Relaxed structures: I-42d CdSnAs2(101) on P-3m1 MgAl2C2(0001)

2 cells of CdSnAs2(101) on 8 of MgAl2C2(0001), with [010] along [1-100]; the film is strained by +0.0% and −4.8% in the plane and +2.6% along its normal. The learned potential PET-MAD placed the film on the substrate, for up to three pairs of terminations. DFT then relaxed up to 6 Å on each side of the interface, with the rest of the substrate held and the rest of the film rigid, and the same atoms of each slab alone.

The interface (64 Al, 40 As, 64 C, 20 Cd, 32 Mg and 20 Sn atoms), relaxed in r2SCAN+rVV10:
240
Lattice="0 5.8304 0 -13.4649 0 0 0 0 64" pbc="T T F"
Al -11.782 0.975 6.624
Al -8.416 0.975 6.624
Al -5.05 0.975 6.624
Al -1.684 0.975 6.624
Al -10.099 3.891 6.624
Al -6.733 3.891 6.624
Al -3.367 3.891 6.624
Al -0.001 3.891 6.624
C -10.099 1.946 7.055
C -6.733 1.946 7.055
C -3.367 1.946 7.055
C 0 1.946 7.055
C -11.782 4.861 7.055
C -8.416 4.861 7.055
C -5.05 4.861 7.055
C -1.683 4.861 7.055
Mg -10.098 0.004 8.641
Mg -6.731 0.004 8.641
Mg -3.365 0.004 8.641
Mg 0.001 0.004 8.641
Mg -11.781 2.919 8.641
Mg -8.415 2.919 8.641
Mg -5.048 2.919 8.641
Mg -1.682 2.919 8.641
C -11.781 0.973 10.197
C -8.415 0.973 10.197
C -5.049 0.973 10.197
C -1.682 0.973 10.197
C -10.098 3.888 10.197
C -6.732 3.888 10.197
C -3.366 3.888 10.197
C 0.001 3.888 10.197
Al -10.099 1.945 10.658
Al -6.733 1.945 10.658
Al -3.367 1.945 10.658
Al -0.001 1.945 10.658
Al -11.782 4.86 10.658
Al -8.416 4.86 10.658
Al -5.05 4.86 10.658
Al -1.684 4.86 10.658
Al -11.782 0.972 12.39
Al -8.416 0.972 12.39
Al -5.049 0.972 12.39
Al -1.683 0.972 12.39
Al -10.099 3.887 12.39
Al -6.732 3.887 12.39
Al -3.366 3.887 12.39
Al 0 3.887 12.39
C -10.099 1.944 12.854
C -6.732 1.944 12.854
C -3.366 1.944 12.854
C 0 1.944 12.854
C -11.782 4.859 12.854
C -8.416 4.859 12.854
C -5.049 4.859 12.854
C -1.683 4.859 12.854
Mg -10.099 0 14.408
Mg -6.732 0 14.408
Mg -3.366 0 14.408
Mg 0 0 14.408
Mg -11.782 2.915 14.408
Mg -8.416 2.915 14.408
Mg -5.049 2.915 14.408
Mg -1.683 2.915 14.408
C -11.782 0.972 15.961
C -8.416 0.972 15.961
C -5.049 0.972 15.961
C -1.683 0.972 15.961
C -10.099 3.887 15.961
C -6.732 3.887 15.961
C -3.366 3.887 15.961
C 0 3.887 15.961
Al -10.099 1.944 16.426
Al -6.732 1.944 16.426
Al -3.366 1.944 16.426
Al 0 1.944 16.426
Al -11.782 4.859 16.426
Al -8.416 4.859 16.426
Al -5.049 4.859 16.426
Al -1.683 4.859 16.426
Al -11.782 0.972 18.15
Al -8.416 0.972 18.15
Al -5.049 0.972 18.15
Al -1.683 0.972 18.15
Al -10.099 3.887 18.15
Al -6.732 3.887 18.15
Al -3.366 3.887 18.15
Al 0 3.887 18.15
C -10.099 1.944 18.614
C -6.732 1.944 18.614
C -3.366 1.944 18.614
C 0 1.944 18.614
C -11.782 4.859 18.614
C -8.416 4.859 18.614
C -5.049 4.859 18.614
C -1.683 4.859 18.614
Mg -10.099 0 20.168
Mg -6.732 0 20.168
Mg -3.366 0 20.168
Mg 0 0 20.168
Mg -11.782 2.915 20.168
Mg -8.416 2.915 20.168
Mg -5.049 2.915 20.168
Mg -1.683 2.915 20.168
C -11.782 0.972 21.721
C -8.416 0.972 21.721
C -5.049 0.972 21.721
C -1.683 0.972 21.721
C -10.099 3.887 21.721
C -6.732 3.887 21.721
C -3.366 3.887 21.721
C 0 3.887 21.721
Al -10.099 1.944 22.186
Al -6.732 1.944 22.186
Al -3.366 1.944 22.186
Al 0 1.944 22.186
Al -11.782 4.859 22.186
Al -8.416 4.859 22.186
Al -5.049 4.859 22.186
Al -1.683 4.859 22.186
Al -11.765 0.973 23.917
Al -8.415 0.987 23.91
Al -5.063 0.967 23.913
Al -1.681 0.956 23.916
Al -13.452 3.891 23.95
Al -10.101 3.898 23.925
Al -6.744 3.885 23.914
Al -3.37 3.876 23.918
C -6.729 1.944 24.353
C -3.368 1.935 24.38
C 0.001 1.943 24.393
C -10.097 1.953 24.369
C -1.687 4.842 24.403
C -11.784 4.867 24.39
C -8.416 4.871 24.358
C -5.045 4.853 24.371
Mg -3.391 0.016 25.89
Mg -13.406 0.144 25.944
Mg -1.681 2.823 25.919
Mg -5.135 2.91 25.925
Mg -6.814 5.792 25.932
Mg -10.008 0.016 25.975
Mg -11.662 2.836 26.005
Mg -8.459 2.936 25.994
C -1.679 0.989 27.373
C -6.729 3.86 27.396
C -8.422 0.944 27.468
C -11.793 0.988 27.505
C -5.062 0.975 27.503
C -10.061 3.862 27.476
C -3.366 3.91 27.458
Al -6.773 1.92 27.893
Al -3.355 1.86 27.932
C -13.434 3.903 27.866
Al -11.668 4.888 27.914
Al -5.125 4.877 27.942
Al -1.665 4.93 27.895
Al -10.081 1.916 28.096
Al -8.387 4.849 28.092
Al -0.024 1.888 28.156
As -3.425 3.753 29.624
Cd -13.253 4.581 30.157
Cd -5.867 2.931 30.481
As -8.069 4.25 30.647
As -0.781 1.208 30.681
Sn -9.88 2.285 30.979
Sn -2.927 5.713 31.411
As -5.127 1.095 32.148
As -11.652 3.948 32.08
Sn -7.253 5.491 32.808
Sn -0.222 2.544 32.88
As -9.143 1.321 33.337
As -2.321 4.071 33.375
Cd -11.04 5.542 34.129
Cd -4.39 2.642 34.176
As -13.172 1.059 34.931
As -6.495 4.049 34.86
Cd -8.566 2.576 35.543
Cd -1.833 5.491 35.543
As -3.834 1.174 36.301
As -10.566 4.089 36.301
Sn -12.6 2.603 36.939
Sn -5.867 5.518 36.939
As -7.873 1.176 37.66
As -1.141 4.091 37.66
Sn -3.164 2.609 38.368
Sn -9.897 5.524 38.368
As -11.942 1.155 39.004
As -5.21 4.071 39.004
Cd -7.238 2.601 39.776
Cd -0.505 5.516 39.776
As -2.572 1.15 40.456
As -9.305 4.066 40.456
Cd -11.35 2.576 41.139
Cd -4.617 5.491 41.139
As -6.618 1.174 41.897
As -13.351 4.089 41.897
Sn -1.919 2.603 42.535
Sn -8.652 5.518 42.535
As -10.657 1.176 43.256
As -3.925 4.091 43.256
Sn -5.949 2.609 43.964
Sn -12.681 5.524 43.964
As -1.261 1.155 44.6
As -7.994 4.071 44.6
Cd -10.022 2.601 45.372
Cd -3.289 5.516 45.372
As -5.356 1.15 46.051
As -12.089 4.066 46.051
Cd -0.669 2.576 46.735
Cd -7.401 5.491 46.735
As -9.402 1.174 47.492
As -2.67 4.089 47.492
Sn -4.703 2.603 48.13
Sn -11.436 5.518 48.13
As -13.441 1.176 48.852
As -6.709 4.091 48.852
Sn -8.733 2.609 49.559
Sn -2 5.524 49.559
As -4.045 1.155 50.196
As -10.778 4.071 50.196
Cd -12.806 2.601 50.968
Cd -6.074 5.516 50.968
As -1.403 4.064 51.636
As -8.121 1.168 51.659
Cd -10.205 5.534 52.285
Cd -3.322 2.452 52.405
As -5.435 3.971 52.976
As -12.253 1.128 53.054
Sn -7.542 2.645 53.766
Sn -0.843 5.486 53.76
As -9.584 4.123 54.403
Sn -4.907 0.014 54.623
As -2.69 1.267 54.728
Sn -11.612 2.593 55.135
As -0.398 3.815 55.754
As -6.648 1.418 55.915
Cd -8.977 0.197 56.108
Cd -12.405 5.569 56.874
As -10.786 1.584 57.4

The strained slab of I-42d CdSnAs2(101) alone (40 As, 20 Cd and 20 Sn atoms), relaxed in r2SCAN+rVV10:
80
Lattice="0 5.8304 0 -13.4649 0 0 0 0 43.2" pbc="T T F"
As -3.833 4.474 7.434
Cd -2.209 2.643 7.973
Cd -5.641 3.092 8.741
As -7.969 4.318 8.945
As -0.766 0.884 9.096
Sn -3.02 5.491 9.708
As -11.954 4.167 10.114
Sn -9.72 2.941 10.239
As -5.045 1.184 10.44
Sn -0.332 2.552 11.097
Sn -7.074 5.539 11.096
As -2.383 4.028 11.782
As -9.183 1.047 11.857
Cd -11.297 5.355 12.429
Cd -4.432 2.608 12.554
As -13.22 1.132 13.213
As -6.512 4.071 13.197
Cd -8.561 2.565 13.892
Cd -1.829 5.48 13.892
As -3.83 1.162 14.649
As -10.562 4.078 14.649
Sn -12.596 2.592 15.287
Sn -5.863 5.507 15.287
As -7.869 1.165 16.009
As -1.137 4.08 16.009
Sn -3.16 2.597 16.716
Sn -9.893 5.513 16.716
As -11.938 1.144 17.352
As -5.206 4.059 17.352
Cd -7.234 2.59 18.124
Cd -0.501 5.505 18.124
As -2.568 1.139 18.804
As -9.301 4.054 18.804
Cd -11.345 2.565 19.488
Cd -4.613 5.48 19.488
As -6.614 1.162 20.245
As -13.347 4.078 20.245
Sn -1.915 2.592 20.883
Sn -8.647 5.507 20.883
As -10.653 1.165 21.605
As -3.921 4.08 21.605
Sn -5.944 2.597 22.312
Sn -12.677 5.513 22.312
As -1.257 1.144 22.948
As -7.99 4.059 22.948
Cd -10.018 2.59 23.72
Cd -3.285 5.505 23.72
As -5.352 1.139 24.4
As -12.085 4.054 24.4
Cd -0.665 2.565 25.084
Cd -7.397 5.48 25.084
As -9.398 1.162 25.841
As -2.666 4.078 25.841
Sn -4.699 2.592 26.479
Sn -11.431 5.507 26.479
As -13.437 1.165 27.201
As -6.705 4.08 27.201
Sn -8.729 2.597 27.908
Sn -1.996 5.513 27.908
As -4.041 1.144 28.544
As -10.774 4.059 28.544
Cd -12.802 2.59 29.316
Cd -6.069 5.505 29.316
As -8.117 1.156 30.008
As -1.399 4.052 29.985
Cd -10.201 5.522 30.633
Cd -3.318 2.441 30.753
As -5.431 3.96 31.325
As -12.249 1.116 31.402
Sn -7.538 2.634 32.114
Sn -0.839 5.474 32.108
As -9.58 4.111 32.752
Sn -4.903 0.002 32.972
As -2.686 1.256 33.077
Sn -11.608 2.581 33.483
As -0.394 3.803 34.102
As -6.644 1.407 34.264
Cd -8.973 0.185 34.457
Cd -12.401 5.557 35.222
As -10.782 1.572 35.749
